Relaxed surfaces of NbTaO4 (Pc)

Miller indices refer to the conventional cell with roughly a = 6.0 Å, b = 4.8 Å, c = 5.7 Å, beta = 121.8°. A slab's termination, or an adsorbate's site, needn't be the most stable one. Unless it was free, the lattice is the bulk crystal's, which may come from another functional.

A (010) slab (6 Nb, 24 O and 6 Ta atoms), relaxed in r2SCAN:
36
Lattice="5.692 0 0 2.5401 5.089 0 0 0 29.2186" pbc="T T F"
O 3.256 0.354 7.543
O 1.691 2.644 7.458
Nb 6.314 3.862 8.422
Ta 1.971 1.223 8.873
O 4.482 4.331 9.25
O 5.938 2.132 9.412
O 7.413 4.531 9.798
O 3.217 1.97 9.987
Ta 3.401 4.044 10.927
Nb 5.094 1.156 11.019
O 5.06 3.186 11.863
O 1.098 0.506 12.152
O 2.304 3.07 12.247
O 3.827 0.583 12.402
Nb 6.324 3.67 13.31
Ta 2.19 1.465 13.485
O 4.739 4.626 14.399
O 6.181 2.051 14.526
O 7.451 4.596 14.693
O 3.469 2.082 14.819
Ta 3.46 4.009 15.734
Nb 5.054 1.126 15.908
O 5.097 3.128 16.816
O 1.034 0.525 16.971
O 2.368 3.05 17.067
O 3.79 0.642 17.356
Nb 6.364 3.7 18.199
Ta 2.131 1.5 18.292
O 4.487 4.515 19.232
O 6.143 1.987 19.421
O 7.208 4.676 19.807
O 3.212 1.786 19.969
Ta 3.241 3.767 20.345
Nb 5.044 1.317 20.797
O 4.526 2.899 21.676
O 0.421 0.099 21.761

A (010) slab (6 Nb, 24 O and 6 Ta atoms), relaxed in r2SCAN:
36
Lattice="5.692 0 0 2.5401 5.089 0 0 0 29.2347" pbc="T T F"
O 3.702 2.181 7.529
O 7.866 4.941 7.483
Ta 3.24 3.741 8.453
Nb 5.008 1.31 8.884
O 5.07 3.316 9.203
O 1.077 0.376 9.455
O 2.16 3.011 9.806
O 3.762 0.601 10.019
Nb 6.125 3.544 10.91
Ta 1.892 1.352 11.031
O 4.447 4.482 11.895
O 5.94 1.889 12.143
O 7.269 4.415 12.285
O 3.174 1.958 12.374
Ta 3.221 3.872 13.326
Nb 4.829 1.003 13.512
O 4.816 3.024 14.353
O 0.888 0.349 14.521
O 2.158 2.894 14.714
O 3.546 0.48 14.881
Nb 6.099 3.548 15.723
Ta 1.951 1.327 15.908
O 5.999 1.871 16.949
O 4.444 4.503 16.861
O 7.21 4.433 17.092
O 3.177 1.938 17.34
Ta 3.162 3.896 18.204
Nb 4.855 1 18.325
O 5.032 3.146 19.216
O 0.89 0.466 19.428
O 2.347 2.921 19.78
O 3.8 0.772 20.032
Nb 6.278 3.854 20.35
Ta 1.97 1.197 20.781
O 4.972 4.726 21.705
O 6.596 2.397 21.752

A (001) slab (6 Nb, 24 O and 6 Ta atoms), relaxed in r2SCAN with the first 16 atoms held:
36
Lattice="4.845 0 0 0 5.986 0 0 0 29.1309" pbc="T T F"
O 2.688 1.455 11.925
O 2.531 4.647 12.003
O 0.1 2.98 12.289
O 0.236 0.034 12.382
Nb 1.328 1.686 13.278
Ta 1.113 4.375 13.41
O 2.157 5.946 14.344
O 2.314 3.152 14.422
O 4.745 1.485 14.709
O 4.609 4.526 14.802
Nb 3.517 0.192 15.698
Ta 3.732 2.881 15.83
O 2.531 1.658 16.842
O 2.688 4.452 16.764
O 0.1 5.977 17.128
O 0.236 3.031 17.221
O 0.919 5.969 7.475
O 0.746 3.078 7.565
Ta 1.122 1.518 8.545
Nb 1.585 4.532 8.762
O 2.523 2.814 9.211
O 2.453 0.275 9.432
O 4.739 1.497 9.942
O 0.123 4.528 9.91
Nb 3.597 3.209 10.871
Ta 3.713 5.851 10.98
Ta 1.187 1.33 18.227
Nb 1.293 4.684 18.153
O 2.576 0.099 19.206
O 2.295 2.978 19.218
O 0.013 4.279 19.742
O 0.068 1.717 19.838
Ta 4.023 0.008 20.346
Nb 3.52 3.029 20.608
O 3.291 1.447 21.609
O 3.265 4.601 21.623

A (011) slab (6 Nb, 24 O and 6 Ta atoms), relaxed in r2SCAN with the first 12 atoms held:
36
Lattice="5.986 0 0 2.9971 6.8476 0 0 0 24.8218" pbc="T T F"
O 6.003 0.818 10.874
O 2.963 0.848 11.036
Nb 5.803 4.246 12.277
Ta 4.608 0.742 12.383
Nb 1.311 0.988 12.442
O 4.336 2.74 12.389
O 1.542 2.906 12.445
O 7.455 5.652 12.414
O 4.509 5.814 12.444
Ta 3.114 4.306 12.522
O 3.037 0.821 13.782
O 5.831 0.877 13.948
O 6.033 4.203 7.654
O 2.934 4.32 7.658
O 4.351 2.308 8.742
Nb 4.523 4.391 8.697
O 4.491 6.407 8.717
O 1.481 2.156 8.811
O 7.333 6.187 8.818
Ta 7.535 4.136 8.932
Nb 5.777 0.828 8.999
Ta 3.073 0.841 9.185
O 5.915 4.223 10.279
O 2.95 4.306 10.331
O 3.02 4.298 14.515
O 5.933 4.243 14.552
Nb 2.845 0.84 15.63
Ta 6.114 0.843 15.789
Ta 4.514 4.126 15.978
Nb 7.467 4.405 16.043
O 4.484 2.148 16.082
O 1.453 2.301 16.083
O 4.443 6.221 16.053
O 7.487 6.417 16.092
O 2.993 4.264 17.151
O 5.957 4.292 17.188

A (10-1) slab (6 Nb, 24 O and 6 Ta atoms), relaxed in r2SCAN with the first 12 atoms held:
36
Lattice="4.845 0 0 0 5.692 0 0 0 29.1995" pbc="T T F"
O 2.531 4.807 12.539
O 2.157 1.789 12.667
Nb 3.517 3.062 13.183
Ta 1.113 0.168 13.511
O 4.609 1.43 14.116
O 0.1 4.172 14.107
O 2.314 0.385 15.084
O 2.688 3.059 15.212
Nb 1.328 4.332 15.728
Ta 3.732 1.438 16.056
O 0.236 2.701 16.66
O 4.745 5.442 16.651
O 2.238 2.332 7.253
O 2.061 5.098 7.799
Nb 2.974 0.92 8.322
Ta 1.154 3.375 8.5
O 4.715 1.786 8.841
O 4.511 4.58 9.064
O 2.227 3.554 10.133
O 2.706 0.551 10.257
Nb 1.205 1.784 10.574
Ta 3.742 4.624 10.904
O 4.693 2.946 11.539
O 0.212 0.168 11.623
O 2.531 1.652 17.614
O 2.136 4.285 17.8
Nb 3.465 5.598 18.265
Ta 1.185 2.642 18.581
O 4.608 3.973 19.14
O 0.001 1.032 19.193
O 2.224 2.911 20.338
O 2.535 5.61 20.403
Nb 1.101 1.213 20.819
Ta 3.856 4.04 20.872
O 4.658 2.524 21.679
O 0.024 5.345 21.691
